Relaxed structures from a DFT study of these cases:
- the reaction Ca* + Hhfac(g) → Ca(hfac)* + H* (on O) at a top Ca atom (originally bonded to 5 O) on bare CaO(100)
- a top Ca atom (originally bonded to 5 O) carrying 1 hfac (the surface has 1 H on its O atoms) on bare CaO(100)

They can include metastable forms and reference structures, such as a clean host or a free molecule. Learned potentials proposed many of the starting structures, and made any amorphous part.

A slab (C5Ca48F6H2O50), relaxed in r2SCAN+rVV10 with the first 24 atoms held:
111
Lattice="12.1866 0 0 4.6871 11.2492 0 0 0 27.5" pbc="T T F"
O 0 0.001 6.023
Ca 9.844 0.47 6
O 7.499 0.938 6.024
Ca 5.157 1.407 6
O 2.812 1.876 6.024
Ca 12.656 2.345 6
O 10.311 2.813 6.023
Ca 7.969 3.282 6
O 5.623 3.75 6.023
Ca 3.282 4.218 6.001
O 13.123 4.688 6.023
Ca 10.781 5.157 6.001
O 8.436 5.625 6.024
Ca 6.093 6.094 6
O 3.749 6.563 6.024
Ca 13.593 7.032 6
O 11.249 7.5 6.023
Ca 8.906 7.969 6
O 6.562 8.437 6.024
Ca 4.219 8.906 6.001
O 14.061 9.375 6.024
Ca 11.718 9.844 6
O 9.374 10.313 6.023
Ca 7.031 10.781 6
O 9.841 0.47 8.343
O 5.159 1.408 8.35
O 12.657 2.344 8.344
O 3.283 4.219 8.349
O 10.778 5.158 8.343
O 13.592 7.032 8.348
O 4.218 8.906 8.348
O 7.032 10.78 8.348
Ca 7.499 0.933 8.366
Ca 2.817 1.872 8.361
Ca 10.315 2.812 8.36
O 7.965 3.282 8.367
Ca 5.62 3.752 8.365
Ca 13.122 4.692 8.362
Ca 8.437 5.63 8.367
O 6.094 6.091 8.352
Ca 3.75 6.565 8.366
Ca 11.25 7.501 8.364
O 8.905 7.968 8.351
Ca 6.561 8.437 8.365
Ca 14.061 9.374 8.364
O 11.718 9.845 8.351
Ca 9.374 10.312 8.366
Ca 4.686 11.248 8.362
Ca 12.672 2.34 10.731
Ca 7.967 3.282 10.728
Ca 3.266 4.225 10.743
O 0.004 0 10.761
Ca 9.837 0.464 10.753
O 7.5 0.95 10.788
Ca 5.165 1.402 10.764
O 2.817 1.875 10.762
O 10.303 2.815 10.753
O 5.631 3.75 10.788
O 13.127 4.688 10.762
Ca 10.778 5.165 10.754
O 8.432 5.614 10.788
Ca 6.1 6.096 10.766
O 3.749 6.563 10.769
Ca 13.588 7.034 10.758
O 11.248 7.502 10.771
Ca 8.909 7.969 10.756
O 6.561 8.437 10.771
Ca 4.214 8.911 10.752
O 14.059 9.374 10.771
Ca 11.719 9.838 10.758
O 9.374 10.312 10.77
Ca 7.028 10.778 10.751
O 9.858 0.492 13.053
O 5.155 1.416 13.093
Ca 2.8 1.861 13.115
O 12.68 2.338 13.06
Ca 10.437 2.788 13.064
O 7.937 3.288 13.106
Ca 5.513 3.773 13.117
O 3.27 4.223 13.084
Ca 13.131 4.699 13.144
O 10.786 5.13 13.053
O 6.087 6.087 13.094
Ca 3.741 6.582 13.121
O 13.596 7.038 13.09
O 8.903 7.987 13.086
Ca 6.547 8.448 13.124
O 4.217 8.906 13.086
Ca 14.072 9.373 13.149
O 11.712 9.825 13.088
Ca 9.358 10.305 13.126
O 7.028 10.778 13.089
Ca 4.689 11.238 13.143
Ca 7.478 0.83 13.208
Ca 8.458 5.733 13.208
Ca 11.263 7.5 13.151
H 7.993 3.275 14.076
O 8.177 1.713 15.429
O 8.766 4.649 15.43
F 11.278 0.2 15.727
F 12.209 4.851 15.726
F 10.714 6.435 15.705
F 13.976 10.563 15.703
C 9.376 1.723 15.753
C 9.867 4.178 15.754
C 10.247 2.825 15.895
C 9.998 0.359 16.158
H 11.264 2.621 16.202
C 10.967 5.197 16.159
F 10.035 0.254 17.494
F 11.043 5.278 17.495

A slab (C5Ca48F6H2O50), relaxed in r2SCAN+rVV10 with the first 24 atoms held:
111
Lattice="12.1866 0 0 4.6871 11.2492 0 0 0 27.5" pbc="T T F"
O 0 0.001 6.023
Ca 9.844 0.47 6
O 7.499 0.938 6.024
Ca 5.157 1.407 6
O 2.812 1.876 6.024
Ca 12.656 2.345 6
O 10.311 2.813 6.023
Ca 7.969 3.282 6
O 5.623 3.75 6.023
Ca 3.282 4.218 6.001
O 13.123 4.688 6.023
Ca 10.781 5.157 6.001
O 8.436 5.625 6.024
Ca 6.093 6.094 6
O 3.749 6.563 6.024
Ca 13.593 7.032 6
O 11.249 7.5 6.023
Ca 8.906 7.969 6
O 6.562 8.437 6.024
Ca 4.219 8.906 6.001
O 14.061 9.375 6.024
Ca 11.718 9.844 6
O 9.374 10.313 6.023
Ca 7.031 10.781 6
O 9.844 0.468 8.348
O 5.155 1.405 8.349
O 12.656 2.344 8.348
O 7.967 3.28 8.344
O 3.28 4.22 8.348
O 10.781 5.159 8.343
O 6.093 6.097 8.343
Ca 0.001 0.001 8.365
Ca 7.501 0.932 8.361
Ca 2.81 1.876 8.366
Ca 10.314 2.813 8.362
Ca 5.622 3.754 8.362
Ca 13.125 4.688 8.364
Ca 8.436 5.622 8.36
Ca 3.749 6.562 8.365
O 13.592 7.032 8.351
Ca 11.254 7.499 8.367
O 8.906 7.972 8.367
Ca 6.558 8.439 8.367
O 4.22 8.906 8.351
Ca 14.062 9.375 8.366
O 11.715 9.841 8.35
Ca 9.375 10.317 8.365
O 7.033 10.779 8.351
Ca 5.157 1.423 10.743
Ca 7.966 3.265 10.731
Ca 8.906 7.97 10.729
O 0.001 0.001 10.771
Ca 9.846 0.471 10.751
O 7.498 0.933 10.762
O 2.813 1.876 10.769
Ca 12.653 2.35 10.752
O 10.311 2.81 10.762
O 5.624 3.748 10.762
Ca 3.281 4.225 10.758
O 13.126 4.689 10.771
Ca 10.788 5.16 10.754
O 8.439 5.634 10.753
Ca 6.087 6.1 10.754
O 3.749 6.565 10.771
Ca 13.597 7.029 10.759
O 11.238 7.504 10.788
O 6.575 8.438 10.787
Ca 4.217 8.903 10.756
O 14.062 9.375 10.77
Ca 11.719 9.834 10.765
O 9.373 10.307 10.788
Ca 7.026 10.775 10.766
Ca 12.183 0.018 13.124
O 9.847 0.471 13.089
Ca 7.518 0.943 13.115
O 5.157 1.419 13.084
Ca 2.797 1.891 13.122
O 12.656 2.346 13.086
Ca 10.323 2.807 13.143
O 7.964 3.257 13.061
Ca 5.612 3.748 13.144
O 3.274 4.219 13.09
Ca 13.122 4.677 13.148
O 10.754 5.152 13.054
Ca 8.412 5.5 13.065
O 6.117 6.079 13.054
O 13.612 7.029 13.089
O 8.912 8 13.106
O 4.203 8.916 13.086
Ca 14.074 9.387 13.127
O 11.709 9.848 13.093
Ca 9.396 10.425 13.117
O 7.04 10.784 13.095
Ca 3.745 6.549 13.152
Ca 11.357 7.478 13.209
Ca 6.454 8.459 13.21
H 8.901 7.946 14.076
O 10.274 7.176 15.43
O 7.336 7.763 15.429
F 10.475 3.733 15.728
F 5.827 4.661 15.727
F 12.059 5.227 15.709
F 4.938 6.649 15.699
C 9.802 6.074 15.756
C 7.347 6.565 15.754
C 8.45 5.695 15.897
H 8.246 4.678 16.205
C 10.821 4.974 16.162
C 5.983 5.941 16.157
F 10.902 4.898 17.498
F 5.875 5.905 17.493

A slab (C5Ca48F6H2O50), relaxed in r2SCAN+rVV10 with the first 24 atoms held:
111
Lattice="12.1866 0 0 4.6871 11.2492 0 0 0 27.5" pbc="T T F"
O 0 0.001 6.023
Ca 9.844 0.47 6
O 7.499 0.938 6.024
Ca 5.157 1.407 6
O 2.812 1.876 6.024
Ca 12.656 2.345 6
O 10.311 2.813 6.023
Ca 7.969 3.282 6
O 5.623 3.75 6.023
Ca 3.282 4.218 6.001
O 13.123 4.688 6.023
Ca 10.781 5.157 6.001
O 8.436 5.625 6.024
Ca 6.093 6.094 6
O 3.749 6.563 6.024
Ca 13.593 7.032 6
O 11.249 7.5 6.023
Ca 8.906 7.969 6
O 6.562 8.437 6.024
Ca 4.219 8.906 6.001
O 14.061 9.375 6.024
Ca 11.718 9.844 6
O 9.374 10.313 6.023
Ca 7.031 10.781 6
O 9.844 0.472 8.348
O 5.155 1.407 8.346
O 7.972 3.283 8.345
O 3.278 4.219 8.348
O 6.095 6.093 8.348
O 13.59 7.029 8.345
O 8.908 7.966 8.347
O 4.219 8.907 8.347
O 11.718 9.841 8.348
O 7.03 10.782 8.346
Ca 0.001 0.002 8.363
Ca 7.498 0.94 8.363
Ca 2.811 1.875 8.363
O 12.653 2.348 8.352
Ca 10.311 2.812 8.367
Ca 5.627 3.749 8.361
Ca 13.126 4.688 8.367
O 10.781 5.156 8.375
Ca 8.434 5.627 8.367
Ca 3.748 6.565 8.363
Ca 11.249 7.503 8.367
Ca 6.565 8.437 8.364
Ca 14.061 9.372 8.361
Ca 9.374 10.31 8.363
Ca 9.839 0.459 10.742
Ca 5.158 1.406 10.747
Ca 3.292 4.219 10.742
Ca 10.774 5.167 10.744
Ca 6.092 6.095 10.747
Ca 4.218 8.904 10.747
Ca 11.718 9.845 10.747
Ca 7.032 10.78 10.744
O 0.001 0.003 10.766
O 7.499 0.934 10.76
O 2.81 1.876 10.766
Ca 12.653 2.349 10.767
O 10.317 2.825 10.795
Ca 7.97 3.288 10.761
O 5.623 3.751 10.761
O 13.111 4.687 10.795
O 8.449 5.622 10.786
O 3.753 6.562 10.76
Ca 13.586 7.032 10.761
O 11.247 7.487 10.786
Ca 8.912 7.96 10.769
O 6.559 8.439 10.763
O 14.062 9.377 10.761
O 9.374 10.315 10.763
O 9.847 0.447 13.07
Ca 7.483 0.935 13.122
O 5.149 1.403 13.084
Ca 2.818 1.861 13.117
O 12.65 2.354 13.103
Ca 10.274 2.693 13.147
O 7.963 3.265 13.055
Ca 5.619 3.733 13.122
O 3.301 4.207 13.07
Ca 13.249 4.676 13.148
O 6.069 6.101 13.078
Ca 3.759 6.577 13.122
O 13.61 7.031 13.055
O 8.899 7.978 13.07
Ca 6.561 8.454 13.117
O 4.225 8.912 13.084
Ca 14.08 9.375 13.122
O 11.722 9.869 13.078
Ca 9.359 10.319 13.117
O 7.028 10.785 13.082
Ca 4.699 11.239 13.116
O 10.81 5.112 13.162
Ca 8.304 5.65 13.207
Ca 11.279 7.631 13.209
H 10.669 5.323 14.095
O 9.003 5.241 15.465
O 11.388 6.824 15.467
F 9.517 2.273 15.759
F 13.923 5.202 15.754
C 9.688 4.577 16.259
C 11.733 5.935 16.26
F 7.764 3.206 16.641
F 13.743 7.175 16.647
C 9.093 3.212 16.669
C 10.984 4.844 16.727
C 13.222 5.952 16.669
H 11.44 4.156 17.423
F 9.49 2.781 17.87
F 13.467 5.412 17.867

A slab (C5Ca48F6H2O50), relaxed in r2SCAN+rVV10 with the first 24 atoms held:
111
Lattice="12.1866 0 0 4.6871 11.2492 0 0 0 27.5" pbc="T T F"
O 0 0.001 6.023
Ca 9.844 0.47 6
O 7.499 0.938 6.024
Ca 5.157 1.407 6
O 2.812 1.876 6.024
Ca 12.656 2.345 6
O 10.311 2.813 6.023
Ca 7.969 3.282 6
O 5.623 3.75 6.023
Ca 3.282 4.218 6.001
O 13.123 4.688 6.023
Ca 10.781 5.157 6.001
O 8.436 5.625 6.024
Ca 6.093 6.094 6
O 3.749 6.563 6.024
Ca 13.593 7.032 6
O 11.249 7.5 6.023
Ca 8.906 7.969 6
O 6.562 8.437 6.024
Ca 4.219 8.906 6.001
O 14.061 9.375 6.024
Ca 11.718 9.844 6
O 9.374 10.313 6.023
Ca 7.031 10.781 6
O 5.155 1.408 8.347
O 7.971 3.282 8.35
O 6.096 6.092 8.345
O 13.591 7.029 8.34
O 8.908 7.966 8.345
O 4.219 8.908 8.347
O 11.718 9.842 8.348
O 7.03 10.783 8.347
Ca 0.002 0.001 8.365
O 9.844 0.472 8.351
Ca 7.498 0.94 8.363
Ca 2.811 1.874 8.365
O 12.652 2.348 8.353
Ca 10.311 2.809 8.367
Ca 5.626 3.75 8.363
O 3.278 4.219 8.352
Ca 13.127 4.687 8.366
O 10.782 5.155 8.373
Ca 8.433 5.627 8.365
Ca 3.751 6.565 8.361
Ca 11.249 7.504 8.364
Ca 6.564 8.438 8.364
Ca 14.064 9.373 8.361
Ca 9.373 10.311 8.363
Ca 9.839 0.451 10.749
Ca 5.154 1.406 10.75
Ca 3.289 4.221 10.748
Ca 10.774 5.164 10.738
Ca 6.093 6.1 10.747
Ca 13.598 7.037 10.747
Ca 11.72 9.846 10.745
O 12.185 0.005 10.771
O 7.499 0.936 10.764
O 2.809 1.879 10.769
Ca 12.656 2.348 10.768
O 10.314 2.824 10.795
Ca 7.964 3.286 10.762
O 5.622 3.749 10.766
O 13.108 4.688 10.796
O 8.452 5.618 10.779
O 3.757 6.56 10.753
O 11.25 7.482 10.779
Ca 8.905 7.964 10.763
O 6.561 8.439 10.764
Ca 4.222 8.905 10.755
O 14.062 9.38 10.762
O 9.375 10.317 10.759
Ca 7.03 10.775 10.75
O 13.624 7.03 13.024
O 9.841 0.453 13.09
Ca 7.477 0.927 13.12
O 5.148 1.407 13.086
Ca 2.813 1.862 13.121
O 12.646 2.359 13.105
Ca 10.281 2.701 13.123
O 7.969 3.266 13.082
Ca 5.614 3.74 13.126
O 3.287 4.215 13.089
Ca 13.231 4.698 13.15
O 6.069 6.094 13.064
Ca 3.766 6.584 13.115
O 8.924 7.984 13.056
O 4.225 8.914 13.086
O 11.714 9.857 13.073
Ca 9.36 10.313 13.117
O 7.028 10.788 13.083
Ca 4.7 11.234 13.124
O 10.772 5.098 13.178
Ca 8.314 5.643 13.189
Ca 11.284 7.608 13.152
Ca 6.568 8.448 13.158
Ca 14.074 9.365 13.154
H 10.755 5.331 14.122
O 11.651 6.538 15.383
O 8.855 5.989 15.472
F 6.985 8.28 15.759
F 13.11 8.862 15.904
C 8.899 6.946 16.258
C 11.313 7.346 16.275
C 7.519 7.465 16.727
C 10.027 7.632 16.741
F 6.654 6.471 16.909
C 12.497 8.133 16.877
F 13.416 7.298 17.374
H 9.896 8.399 17.487
F 7.56 8.195 17.847
F 12.153 8.993 17.844
